Relaxed surfaces of Ti29N30 (P-1)

Miller indices refer to the conventional cell with roughly a = 9.0 Å, b = 9.0 Å, c = 9.0 Å, alpha = 86.8°, beta = 60.0°, gamma = 67.1°. A slab's termination, or an adsorbate's site, needn't be the most stable one. Unless it was free, the lattice is the bulk crystal's, which may come from another functional.

A (411) slab (150 N and 145 Ti atoms), relaxed in r2SCAN:
295
Lattice="12.3189 0 0 0.727 21.7345 0 0 0 23.2907" pbc="T T F"
N 0.727 9.41 7.269
N 1.432 18.852 7.305
N 12.317 0.019 7.354
N 2.899 0.736 7.361
N 5.8 1.456 7.363
N 8.693 2.184 7.368
N 11.595 2.919 7.37
N 2.176 3.64 7.372
N 5.076 4.354 7.371
N 7.98 5.077 7.378
N 10.872 5.815 7.388
N 1.444 6.524 7.396
N 4.34 7.246 7.386
N 7.253 7.971 7.375
N 10.151 8.698 7.398
N 3.609 10.121 7.402
N 6.511 10.855 7.371
N 9.442 11.585 7.377
N 12.343 12.298 7.4
N 2.895 13.019 7.389
N 5.712 13.65 7.416
N 8.821 14.423 7.416
N 11.603 15.203 7.372
N 2.173 15.942 7.371
N 4.96 16.741 7.429
N 8.038 17.509 7.432
N 10.862 18.122 7.371
N 4.34 19.566 7.366
N 7.252 20.296 7.376
N 10.146 21.042 7.361
Ti 7.603 0.396 7.531
Ti 10.511 1.09 7.532
Ti 1.094 1.826 7.529
Ti 4.002 2.548 7.533
Ti 6.88 3.255 7.455
Ti 9.764 3.978 7.537
Ti 0.345 4.734 7.544
Ti 3.255 5.458 7.547
Ti 6.178 6.141 7.538
Ti 9.087 6.896 7.548
Ti 5.424 9.036 7.545
Ti 8.352 9.792 7.535
Ti 4.653 11.923 7.539
Ti 7.575 12.774 7.509
Ti 10.549 13.366 7.536
Ti 1.117 14.104 7.539
Ti 4.077 14.89 7.52
Ti 9.69 16.279 7.521
Ti 12.662 17.027 7.507
Ti 3.228 17.787 7.512
Ti 6.184 18.392 7.521
Ti 9.074 19.249 7.534
Ti 11.968 19.94 7.511
Ti 2.523 20.668 7.508
Ti 5.436 21.369 7.529
Ti 11.989 7.663 7.577
Ti 2.484 8.361 7.574
Ti 11.288 10.472 7.576
Ti 1.773 11.166 7.582
N 6.883 3.259 9.406
Ti 0.004 0.02 9.522
N 7.609 0.379 9.528
Ti 2.907 0.728 9.533
N 10.504 1.097 9.535
N 1.093 1.816 9.533
N 3.991 2.549 9.533
Ti 11.592 2.893 9.544
Ti 2.168 3.622 9.536
N 9.761 3.972 9.542
N 0.363 4.724 9.536
N 3.257 5.443 9.533
Ti 10.843 5.745 9.548
N 6.182 6.142 9.544
Ti 1.436 6.596 9.541
N 9.068 6.89 9.534
N 11.927 7.569 9.536
Ti 7.248 7.973 9.543
N 2.578 8.303 9.539
Ti 10.203 8.722 9.545
N 5.425 9.063 9.533
N 8.34 9.788 9.527
N 11.191 10.539 9.535
Ti 6.514 10.875 9.517
N 1.846 11.273 9.542
Ti 9.373 11.627 9.52
N 4.701 11.955 9.529
N 7.588 12.703 9.477
Ti 2.93 13.095 9.54
N 10.513 13.405 9.522
Ti 5.847 13.835 9.483
N 1.09 14.123 9.53
Ti 8.625 14.534 9.481
N 4.006 14.879 9.516
Ti 11.607 15.231 9.521
Ti 2.167 15.955 9.523
N 9.773 16.303 9.511
Ti 5.126 16.628 9.495
N 12.672 17.032 9.52
Ti 7.933 17.336 9.495
N 3.258 17.76 9.511
Ti 10.868 18.12 9.522
N 6.161 18.468 9.518
Ti 1.412 18.841 9.465
N 9.056 19.206 9.528
Ti 4.355 19.564 9.514
N 11.954 19.938 9.53
Ti 7.241 20.293 9.534
N 2.536 20.649 9.518
Ti 10.168 21.023 9.54
N 5.436 21.376 9.528
Ti 5.798 1.471 9.566
Ti 8.679 2.202 9.577
Ti 5.105 4.337 9.578
Ti 7.943 5.051 9.582
Ti 4.404 7.217 9.551
Ti 3.55 10.108 9.554
Ti 12.353 12.254 9.555
N 6.885 15.59 9.625
Ti 7.6 12.705 11.537
N 2.904 0.724 11.639
Ti 10.544 1.053 11.646
N 5.755 1.397 11.642
Ti 1.114 1.809 11.647
N 8.75 2.141 11.647
Ti 4.074 2.568 11.641
N 11.589 2.898 11.644
N 2.178 3.636 11.647
Ti 9.693 3.965 11.649
N 5.017 4.393 11.644
Ti 0.334 4.724 11.644
N 8.012 5.136 11.649
Ti 3.223 5.481 11.644
Ti 6.194 6.08 11.64
N 4.348 7.25 11.648
Ti 11.995 7.667 11.594
Ti 2.483 8.376 11.601
Ti 5.432 9.04 11.637
Ti 8.336 9.821 11.644
Ti 11.278 10.477 11.593
N 6.516 10.873 11.646
Ti 1.785 11.198 11.611
N 9.428 11.597 11.646
N 2.901 13.048 11.649
N 5.788 13.773 11.645
Ti 1.088 14.134 11.645
N 8.706 14.495 11.645
Ti 3.999 14.88 11.629
N 11.593 15.22 11.641
N 2.178 15.95 11.631
Ti 9.78 16.305 11.624
N 5.066 16.671 11.645
N 7.978 17.395 11.644
N 10.87 18.115 11.631
Ti 6.158 18.447 11.646
N 1.454 18.835 11.585
N 4.332 19.54 11.633
N 7.24 20.295 11.639
N 10.146 21.018 11.643
Ti 5.398 21.333 11.629
N 0.75 21.724 11.636
Ti 7.573 0.453 11.651
N 10.863 5.809 11.652
N 1.425 6.544 11.654
Ti 9.096 6.935 11.661
N 7.254 7.973 11.652
N 10.162 8.728 11.658
N 0.721 9.433 11.705
N 3.624 10.153 11.659
Ti 4.714 11.963 11.667
N 12.316 12.318 11.659
Ti 10.495 13.388 11.662
Ti 12.708 17.07 11.679
Ti 3.216 17.791 11.698
Ti 9.062 19.228 11.654
Ti 12.011 19.892 11.69
Ti 2.499 20.601 11.696
Ti 6.894 15.563 11.754
N 7.585 0.391 13.746
Ti 2.924 0.789 13.743
Ti 5.824 1.482 13.708
Ti 8.662 2.197 13.713
N 4.006 2.562 13.748
Ti 2.175 3.641 13.746
Ti 5.088 4.331 13.713
Ti 7.969 5.062 13.724
N 7.609 12.678 13.665
Ti 2.141 16.013 13.736
N 12.648 16.995 13.749
Ti 10.944 18.16 13.737
Ti 4.291 19.546 13.745
Ti 7.246 20.295 13.748
Ti 10.09 21.051 13.74
Ti 0.74 21.672 13.749
N 10.51 1.091 13.758
N 1.085 1.81 13.754
Ti 11.599 2.911 13.755
N 9.776 3.985 13.757
N 0.355 4.717 13.757
N 3.263 5.437 13.756
Ti 10.86 5.806 13.758
N 6.158 6.155 13.763
Ti 1.444 6.514 13.769
N 9.058 6.892 13.763
Ti 4.326 7.245 13.751
N 11.958 7.619 13.773
Ti 7.253 7.975 13.757
N 2.54 8.33 13.761
Ti 10.139 8.704 13.777
N 5.438 9.062 13.762
Ti 0.763 9.427 13.825
N 8.333 9.8 13.773
Ti 3.626 10.148 13.769
N 11.236 10.508 13.779
Ti 6.561 10.932 13.796
N 1.822 11.236 13.771
Ti 9.368 11.64 13.796
N 4.721 11.965 13.78
Ti 12.327 12.313 13.768
Ti 2.887 13.037 13.77
N 10.488 13.389 13.775
Ti 5.869 13.734 13.81
N 1.085 14.145 13.76
Ti 8.647 14.433 13.808
N 3.981 14.863 13.768
Ti 11.564 15.173 13.75
N 6.906 15.565 13.813
N 9.793 16.313 13.762
Ti 5.121 16.641 13.771
Ti 7.98 17.393 13.773
N 3.303 17.729 13.756
N 6.154 18.48 13.764
N 9.069 19.205 13.758
N 11.916 19.965 13.752
N 2.567 20.699 13.755
N 5.426 21.378 13.756
N 6.884 3.274 13.885
Ti 10.512 1.076 15.744
Ti 1.103 1.799 15.747
Ti 12.721 17.102 15.709
Ti 3.206 17.796 15.715
Ti 9.07 19.232 15.746
Ti 12.01 19.907 15.716
Ti 2.505 20.605 15.714
Ti 5.407 21.372 15.742
Ti 7.589 0.393 15.752
Ti 4.003 2.556 15.754
Ti 6.887 3.278 15.835
Ti 9.765 3.985 15.757
Ti 0.354 4.708 15.761
Ti 3.256 5.444 15.758
Ti 6.163 6.138 15.76
Ti 9.058 6.899 15.762
Ti 11.971 7.6 15.782
Ti 2.526 8.328 15.78
Ti 5.42 9.019 15.757
Ti 8.31 9.876 15.769
Ti 11.266 10.481 15.779
Ti 1.832 11.241 15.784
Ti 4.804 11.989 15.77
Ti 10.417 13.378 15.771
Ti 1.058 14.164 15.752
Ti 3.945 14.902 15.755
Ti 6.919 15.494 15.782
Ti 9.841 16.345 15.752
Ti 6.142 18.476 15.756
N 0.004 0.009 15.895
N 2.895 0.719 15.903
N 5.787 1.457 15.913
N 8.691 2.18 15.92
N 11.591 2.893 15.919
N 2.172 3.614 15.921
N 5.074 4.349 15.923
N 7.967 5.077 15.928
N 10.868 5.798 15.929
N 1.45 6.515 15.937
N 4.348 7.226 15.93
N 7.242 7.972 15.915
N 10.154 8.702 15.924
N 3.632 10.146 15.919
N 6.456 10.759 15.859
N 9.534 11.527 15.862
N 12.321 12.326 15.919
N 2.891 13.065 15.918
N 5.673 13.845 15.875
N 8.782 14.618 15.875
N 11.598 15.249 15.901
N 2.151 15.97 15.891
N 5.052 16.683 15.914
N 7.983 17.413 15.919
N 10.885 18.147 15.889
N 4.343 19.57 15.893
N 7.24 20.297 15.916
N 10.154 21.022 15.905
N 0.743 9.416 15.986
N 1.448 18.858 16.022

A (1-14) slab (150 N and 145 Ti atoms), relaxed in r2SCAN:
295
Lattice="14.9314 0 0 2.9859 17.932 0 0 0 23.2848" pbc="T T F"
N 10.439 4.501 7.306
N 10.449 13.439 7.265
N 4.483 1.499 7.357
N 7.464 1.483 7.364
N 10.449 1.498 7.371
N 1.579 1.603 7.413
N 13.345 1.593 7.425
N 1.498 4.49 7.372
N 4.487 4.502 7.367
N 7.463 4.487 7.35
N 13.432 4.486 7.366
N 1.499 7.47 7.366
N 4.476 7.48 7.366
N 7.459 7.493 7.365
N 10.445 7.488 7.366
N 13.437 7.477 7.36
N 4.483 10.463 7.373
N 7.473 10.468 7.383
N 10.449 10.458 7.397
N 13.426 10.464 7.381
N 16.418 10.46 7.367
N 4.489 13.441 7.38
N 7.484 13.43 7.395
N 13.414 13.431 7.39
N 16.41 13.443 7.381
N 4.574 16.331 7.417
N 16.322 16.335 7.428
N 7.48 16.419 7.375
N 10.45 16.427 7.392
N 13.424 16.42 7.389
Ti 2.888 0.017 7.505
Ti 12.041 0.012 7.518
Ti 14.928 2.902 7.52
Ti 3.004 3.048 7.524
Ti 5.978 2.99 7.525
Ti 8.948 2.998 7.507
Ti 11.916 3.027 7.511
Ti 2.994 6.005 7.532
Ti 5.974 5.977 7.533
Ti 8.954 5.98 7.51
Ti 11.931 5.997 7.508
Ti 14.929 5.963 7.529
Ti 2.983 8.961 7.454
Ti 5.946 8.962 7.532
Ti 8.944 8.984 7.539
Ti 11.954 8.984 7.539
Ti 14.952 8.957 7.529
Ti 2.984 11.949 7.535
Ti 6 11.944 7.544
Ti 14.899 11.941 7.542
Ti 6.016 14.916 7.536
Ti 14.879 14.919 7.545
Ti 2.983 15.025 7.523
Ti 8.957 17.905 7.526
Ti 11.954 17.91 7.533
Ti 9.003 11.996 7.572
Ti 11.899 11.996 7.57
Ti 9.007 14.896 7.571
Ti 11.891 14.893 7.573
N 2.983 8.961 9.407
N 2.959 0.015 9.473
N 11.969 0.015 9.52
Ti 1.443 1.436 9.479
Ti 13.473 1.442 9.492
Ti 4.471 1.51 9.506
Ti 7.471 1.497 9.526
Ti 10.46 1.492 9.52
N 2.979 2.997 9.523
N 5.975 2.987 9.529
N 8.962 2.989 9.518
N 11.94 2.995 9.511
N 14.925 2.98 9.511
Ti 1.493 4.485 9.534
Ti 4.502 4.493 9.549
Ti 7.46 4.487 9.522
Ti 10.426 4.504 9.466
Ti 13.427 4.493 9.516
N 2.987 5.99 9.528
N 5.968 5.985 9.536
N 8.952 5.984 9.529
N 11.936 5.98 9.522
N 14.934 5.971 9.527
Ti 7.469 7.455 9.539
Ti 10.449 7.477 9.528
Ti 13.437 7.457 9.535
N 5.945 8.951 9.538
N 8.959 8.974 9.533
N 11.941 8.974 9.53
N 14.954 8.951 9.535
Ti 7.418 10.413 9.546
Ti 13.481 10.411 9.542
Ti 10.448 10.526 9.544
N 8.927 11.913 9.535
N 11.973 11.909 9.532
N 2.983 11.956 9.533
N 5.978 11.959 9.53
N 14.92 11.957 9.528
Ti 4.479 13.446 9.529
Ti 7.55 13.437 9.546
Ti 13.346 13.437 9.541
Ti 16.423 13.443 9.531
N 5.976 14.94 9.525
N 14.922 14.941 9.53
N 2.982 14.95 9.51
N 8.923 14.983 9.53
N 11.977 14.984 9.533
Ti 10.451 16.387 9.539
Ti 4.417 16.495 9.478
Ti 7.422 16.476 9.517
Ti 13.475 16.486 9.535
Ti 16.478 16.499 9.485
N 8.953 17.927 9.518
N 11.942 17.927 9.525
N 14.928 0.007 9.622
Ti 1.494 7.498 9.57
Ti 4.468 7.503 9.574
Ti 4.442 10.444 9.579
Ti 16.456 10.44 9.572
Ti 2.961 0.009 11.533
Ti 8.956 0.001 11.642
Ti 11.974 0.017 11.636
N 1.485 1.503 11.644
N 4.476 1.498 11.643
N 7.47 1.49 11.643
N 10.453 1.498 11.632
N 13.431 1.503 11.644
Ti 5.984 2.978 11.641
Ti 14.915 2.966 11.633
N 1.486 4.485 11.642
N 4.478 4.486 11.646
N 7.486 4.463 11.635
N 10.451 4.477 11.587
N 13.414 4.461 11.631
Ti 6.01 5.945 11.641
Ti 14.888 5.937 11.631
N 1.445 7.417 11.644
N 4.521 7.42 11.647
N 7.461 7.473 11.642
N 10.449 7.473 11.636
N 13.436 7.467 11.638
Ti 5.871 8.971 11.646
Ti 8.941 8.968 11.645
Ti 11.958 8.967 11.64
Ti 15.028 8.964 11.638
N 4.522 10.518 11.641
N 7.462 10.467 11.647
N 10.45 10.461 11.648
N 13.437 10.461 11.642
N 16.377 10.514 11.638
Ti 2.985 11.886 11.623
Ti 9.004 12 11.591
Ti 11.897 12.001 11.593
Ti 14.889 11.989 11.643
N 4.48 13.45 11.642
N 16.42 13.448 11.639
Ti 2.983 14.945 11.619
Ti 8.993 14.9 11.591
Ti 11.903 14.903 11.594
Ti 14.914 14.956 11.644
N 4.482 16.431 11.64
N 7.468 16.432 11.641
N 13.428 16.445 11.642
N 16.422 16.436 11.642
Ti 8.924 17.918 11.649
Ti 2.983 2.989 11.666
Ti 8.995 3.031 11.691
Ti 11.905 3.035 11.694
Ti 9.001 5.933 11.692
Ti 11.895 5.934 11.694
Ti 2.982 6.049 11.662
Ti 6.01 11.998 11.654
N 7.484 13.473 11.653
N 10.447 13.458 11.698
N 13.412 13.472 11.65
Ti 5.983 14.969 11.652
N 10.445 16.437 11.653
Ti 3.006 17.925 11.752
Ti 7.423 1.448 13.75
Ti 10.447 1.547 13.746
Ti 7.552 4.497 13.744
Ti 13.348 4.498 13.738
N 11.971 6.022 13.75
Ti 10.45 7.409 13.741
Ti 1.525 7.491 13.706
Ti 4.442 7.494 13.713
Ti 7.417 7.524 13.742
Ti 13.48 7.522 13.739
N 5.944 8.984 13.75
N 14.953 8.983 13.746
Ti 4.472 10.436 13.715
Ti 16.43 10.431 13.711
Ti 7.461 10.478 13.75
Ti 13.429 10.479 13.746
N 14.93 11.95 13.748
Ti 16.396 13.442 13.736
N 5.97 17.927 13.663
N 8.956 0.008 13.76
N 11.945 0.007 13.766
Ti 1.549 1.44 13.807
Ti 4.421 1.435 13.8
Ti 13.476 1.458 13.768
N 2.985 2.984 13.775
N 5.976 2.993 13.755
N 8.921 2.95 13.752
N 11.975 2.952 13.755
N 14.922 2.994 13.76
Ti 1.488 4.488 13.756
Ti 4.476 4.492 13.753
N 2.984 5.979 13.752
N 5.979 5.977 13.757
N 8.925 6.025 13.753
N 14.92 5.976 13.755
N 8.957 8.96 13.754
N 11.939 8.96 13.752
Ti 10.449 10.457 13.757
N 2.979 11.945 13.756
N 5.964 11.964 13.757
N 8.962 11.955 13.763
N 11.946 11.95 13.755
Ti 4.473 13.449 13.751
Ti 7.471 13.442 13.769
Ti 10.472 13.43 13.819
Ti 13.438 13.448 13.763
N 2.988 14.938 13.762
N 8.958 14.939 13.774
N 11.937 14.945 13.766
N 14.924 14.947 13.756
N 5.974 14.954 13.774
Ti 10.438 16.442 13.765
Ti 13.427 16.437 13.758
Ti 16.427 16.424 13.779
Ti 4.524 16.498 13.806
Ti 7.425 16.492 13.792
N 3.008 17.919 13.812
N 8.929 17.92 13.764
N 2.984 8.973 13.878
Ti 6.019 3.016 15.74
Ti 9.007 3.041 15.712
Ti 11.891 3.038 15.714
Ti 14.882 3.019 15.748
Ti 8.999 5.939 15.715
Ti 11.895 5.939 15.712
Ti 6 5.994 15.743
Ti 14.898 5.991 15.74
Ti 8.944 8.95 15.746
Ti 11.954 8.951 15.746
Ti 8.944 0.025 15.752
Ti 11.941 0.03 15.759
Ti 2.984 2.91 15.762
Ti 2.983 5.986 15.75
Ti 2.984 8.973 15.831
Ti 5.946 8.977 15.755
Ti 14.952 8.973 15.752
Ti 2.973 11.93 15.753
Ti 8.968 11.938 15.777
Ti 5.969 11.971 15.756
Ti 11.944 11.955 15.774
Ti 14.924 11.958 15.752
Ti 2.963 14.886 15.761
Ti 8.982 14.907 15.774
Ti 11.95 14.936 15.778
Ti 14.92 14.945 15.759
Ti 5.97 15.033 15.765
Ti 3.078 17.917 15.78
Ti 8.857 17.923 15.767
N 7.474 1.514 15.896
N 10.449 1.508 15.893
N 13.418 1.516 15.91
N 1.392 1.604 15.868
N 4.576 1.599 15.857
N 1.478 4.494 15.905
N 4.488 4.491 15.903
N 7.485 4.504 15.894
N 13.414 4.505 15.89
N 1.484 7.471 15.911
N 4.48 7.474 15.918
N 7.472 7.47 15.904
N 10.449 7.476 15.888
N 13.425 7.467 15.901
N 10.453 10.446 15.919
N 13.439 10.442 15.92
N 4.468 10.464 15.919
N 7.461 10.458 15.925
N 16.422 10.455 15.918
N 4.468 13.444 15.913
N 7.466 13.449 15.919
N 13.435 13.448 15.935
N 16.411 13.432 15.918
N 4.388 16.332 15.871
N 7.553 16.342 15.86
N 10.449 16.437 15.914
N 16.415 16.436 15.927
N 13.434 16.451 15.921
N 10.449 4.496 16.02
N 10.459 13.434 15.979

A (141) slab (150 N and 145 Ti atoms), relaxed in r2SCAN:
295
Lattice="8.9654 0 0 2.9881 29.8649 0 0 0 23.2898" pbc="T T F"
N 8.967 14.947 7.268
N 8.967 26.872 7.345
N 8.963 29.852 7.312
N 2.987 2.977 7.363
N 5.978 2.976 7.369
N 8.971 2.951 7.354
N 2.893 5.867 7.421
N 6.077 5.878 7.426
N 8.966 5.961 7.367
N 8.963 8.987 7.38
N 2.884 9.066 7.416
N 6.083 9.059 7.423
N 2.984 11.967 7.388
N 5.986 11.965 7.39
N 8.968 11.989 7.397
N 2.996 14.942 7.408
N 5.973 14.941 7.405
N 2.987 17.913 7.388
N 5.983 17.913 7.386
N 8.968 17.916 7.393
N 2.987 20.904 7.374
N 5.982 20.905 7.373
N 8.968 20.892 7.379
N 2.995 23.883 7.365
N 5.975 23.882 7.366
N 8.967 23.877 7.368
N 2.993 26.861 7.363
N 5.977 26.864 7.36
N 2.987 29.841 7.356
N 5.984 29.852 7.36
Ti 1.487 1.469 7.524
Ti 4.482 1.491 7.507
Ti 7.475 1.464 7.51
Ti 1.487 4.434 7.52
Ti 7.491 4.445 7.53
Ti 4.486 4.559 7.522
Ti 1.562 7.467 7.51
Ti 7.383 7.466 7.515
Ti 4.483 10.347 7.522
Ti 1.483 10.516 7.538
Ti 7.492 10.506 7.546
Ti 4.484 19.444 7.537
Ti 7.479 19.388 7.547
Ti 10.454 19.388 7.547
Ti 4.486 22.414 7.454
Ti 7.473 22.389 7.537
Ti 10.464 22.39 7.538
Ti 4.485 25.369 7.528
Ti 7.476 25.375 7.53
Ti 10.458 25.375 7.53
Ti 4.485 28.356 7.524
Ti 7.476 28.364 7.505
Ti 10.462 28.363 7.507
Ti 4.484 13.427 7.551
Ti 1.45 13.499 7.578
Ti 7.517 13.5 7.576
Ti 4.486 16.439 7.555
Ti 7.515 16.387 7.572
Ti 10.422 16.386 7.573
N 4.485 22.407 9.405
Ti 5.977 0.004 9.466
N 1.502 1.482 9.533
N 4.486 1.488 9.516
N 7.467 1.474 9.525
Ti 8.958 2.936 9.538
Ti 2.994 2.97 9.521
Ti 5.983 2.984 9.525
N 1.498 4.471 9.519
N 4.484 4.484 9.513
N 7.47 4.472 9.527
Ti 3.045 6.027 9.478
Ti 5.933 6.021 9.492
Ti 8.961 5.952 9.502
N 1.499 7.464 9.471
N 7.471 7.465 9.51
Ti 3.055 8.907 9.483
Ti 5.916 8.902 9.489
Ti 8.966 8.961 9.511
N 4.486 10.411 9.521
N 1.488 10.458 9.529
N 7.481 10.458 9.53
Ti 3.023 11.898 9.536
Ti 5.943 11.901 9.539
N 1.539 13.414 9.54
N 4.485 13.444 9.531
N 7.432 13.415 9.539
Ti 2.928 14.93 9.548
Ti 6.044 14.931 9.545
N 4.485 16.421 9.535
N 7.431 16.459 9.534
N 10.504 16.459 9.534
Ti 8.967 17.837 9.537
Ti 3.031 17.971 9.548
Ti 5.939 17.973 9.546
N 7.483 19.409 9.534
N 10.453 19.409 9.534
Ti 8.967 20.911 9.55
N 7.469 22.393 9.535
N 10.466 22.392 9.535
N 4.485 25.367 9.528
N 7.466 25.379 9.534
N 10.468 25.38 9.534
Ti 2.989 26.875 9.533
Ti 5.982 26.88 9.533
Ti 8.965 26.86 9.507
N 4.484 28.357 9.531
N 7.475 28.37 9.518
N 10.46 28.367 9.519
Ti 3.003 29.855 9.532
Ti 5.968 29.855 9.531
N 4.486 7.455 9.622
Ti 8.968 12.053 9.555
N 4.485 19.45 9.552
Ti 3.032 20.92 9.58
Ti 5.939 20.918 9.58
Ti 2.996 23.867 9.569
Ti 5.972 23.868 9.569
Ti 8.969 23.904 9.551
Ti 1.5 7.467 11.536
N 5.978 0 11.587
N 2.996 2.981 11.642
N 5.977 2.979 11.633
N 8.964 2.979 11.645
Ti 4.486 4.477 11.624
Ti 7.477 4.47 11.641
N 2.996 5.97 11.644
N 5.98 5.964 11.645
N 8.963 5.971 11.642
Ti 7.474 7.462 11.645
N 2.986 8.954 11.646
N 5.984 8.952 11.647
N 8.967 8.959 11.645
Ti 4.486 10.422 11.617
Ti 7.47 10.453 11.649
N 2.986 11.942 11.648
N 5.984 11.944 11.645
Ti 4.484 13.42 11.635
Ti 1.462 13.469 11.605
Ti 7.515 13.475 11.6
Ti 4.485 16.445 11.639
Ti 7.525 16.379 11.593
Ti 10.411 16.378 11.592
N 2.991 17.914 11.65
N 5.979 17.913 11.65
Ti 7.499 19.358 11.65
Ti 4.486 19.51 11.64
N 2.936 20.859 11.647
N 6.033 20.859 11.647
Ti 7.405 22.392 11.645
Ti 10.53 22.396 11.644
N 2.937 23.929 11.643
N 6.034 23.929 11.643
N 8.967 23.89 11.64
Ti 7.499 25.429 11.639
Ti 10.436 25.43 11.64
N 2.991 26.875 11.64
N 5.979 26.874 11.64
N 8.967 26.913 11.635
N 2.992 29.855 11.636
N 5.977 29.856 11.635
Ti 7.433 1.448 11.69
Ti 1.497 1.503 11.654
Ti 4.52 1.454 11.685
Ti 1.496 4.501 11.673
Ti 1.496 10.446 11.666
N 8.97 11.944 11.657
N 2.993 14.932 11.655
N 5.978 14.933 11.654
N 8.969 14.923 11.703
N 8.968 17.875 11.655
Ti 10.436 19.359 11.65
N 8.968 20.898 11.65
Ti 4.484 25.278 11.65
Ti 4.485 28.343 11.65
Ti 7.524 28.41 11.697
Ti 10.41 28.409 11.697
Ti 4.482 7.456 11.753
N 4.443 1.509 13.75
Ti 5.98 2.87 13.735
N 1.496 7.468 13.668
Ti 2.998 20.92 13.721
Ti 5.974 20.921 13.721
Ti 8.966 20.884 13.739
Ti 3.031 23.87 13.71
Ti 5.938 23.868 13.709
Ti 8.968 23.877 13.74
N 4.485 25.338 13.738
Ti 3.031 26.815 13.744
Ti 5.939 26.817 13.742
Ti 6.042 29.858 13.741
Ti 11.891 29.857 13.745
N 1.497 1.479 13.759
N 7.515 1.508 13.75
Ti 2.959 3.025 13.754
Ti 9.004 3.022 13.75
N 1.496 4.512 13.769
N 4.494 4.465 13.761
N 7.466 4.465 13.759
Ti 2.927 6.016 13.807
Ti 5.981 5.962 13.779
Ti 9.031 6.021 13.801
N 4.483 7.459 13.819
N 7.477 7.458 13.779
Ti 2.937 8.896 13.812
Ti 9.014 8.902 13.798
Ti 5.986 8.971 13.788
N 1.498 10.439 13.777
N 4.483 10.452 13.771
N 7.477 10.451 13.763
Ti 8.964 11.939 13.765
Ti 2.988 11.953 13.769
Ti 5.99 11.987 13.752
N 1.496 13.435 13.773
N 4.48 13.441 13.757
N 7.48 13.449 13.764
Ti 3.002 14.933 13.759
Ti 5.967 14.933 13.757
Ti 8.97 14.919 13.824
N 4.486 16.431 13.759
N 7.475 16.421 13.771
N 10.461 16.418 13.772
Ti 2.988 17.908 13.757
Ti 5.981 17.913 13.757
Ti 8.97 17.928 13.783
N 4.485 19.421 13.762
N 7.467 19.408 13.756
N 10.469 19.409 13.756
N 7.469 22.396 13.755
N 10.467 22.395 13.755
N 7.482 25.379 13.756
N 10.452 25.379 13.755
Ti 8.969 26.951 13.753
N 7.432 28.329 13.756
N 10.504 28.329 13.756
N 4.485 28.367 13.755
N 4.485 22.381 13.885
Ti 4.531 1.424 15.712
Ti 7.43 1.423 15.713
Ti 1.498 1.496 15.739
Ti 7.455 4.417 15.744
Ti 7.482 25.4 15.743
Ti 10.456 25.4 15.743
Ti 4.483 28.349 15.735
Ti 7.513 28.402 15.717
Ti 10.42 28.401 15.718
Ti 4.499 4.408 15.751
Ti 1.499 4.576 15.768
Ti 4.42 7.456 15.78
Ti 7.564 7.457 15.775
Ti 1.496 10.364 15.768
Ti 4.495 10.489 15.77
Ti 7.456 10.479 15.759
Ti 1.5 13.432 15.783
Ti 4.495 13.454 15.766
Ti 7.472 13.459 15.78
Ti 4.485 16.432 15.766
Ti 7.474 16.425 15.783
Ti 10.459 16.424 15.785
Ti 4.485 19.419 15.762
Ti 7.478 19.413 15.76
Ti 10.46 19.413 15.76
Ti 4.484 22.374 15.836
Ti 7.472 22.398 15.752
Ti 10.463 22.399 15.752
Ti 4.486 25.344 15.753
N 5.979 2.934 15.892
N 2.998 2.956 15.901
N 8.961 2.958 15.9
N 3.098 5.857 15.874
N 5.984 5.936 15.91
N 8.865 5.864 15.866
N 5.981 8.962 15.922
N 8.87 9.045 15.863
N 3.089 9.056 15.869
N 2.995 11.946 15.927
N 8.969 11.947 15.921
N 5.976 11.972 15.936
N 2.986 14.936 15.93
N 5.983 14.947 15.934
N 2.993 17.924 15.93
N 5.977 17.927 15.927
N 8.968 17.916 15.945
N 2.995 20.906 15.924
N 5.975 20.905 15.924
N 8.968 20.911 15.922
N 2.988 23.883 15.917
N 5.983 23.884 15.916
N 8.968 23.896 15.911
N 2.987 26.875 15.904
N 5.983 26.875 15.902
N 8.967 26.872 15.896
N 2.997 29.847 15.885
N 5.974 29.846 15.882
N 8.972 14.936 15.977
N 8.968 29.841 16.022
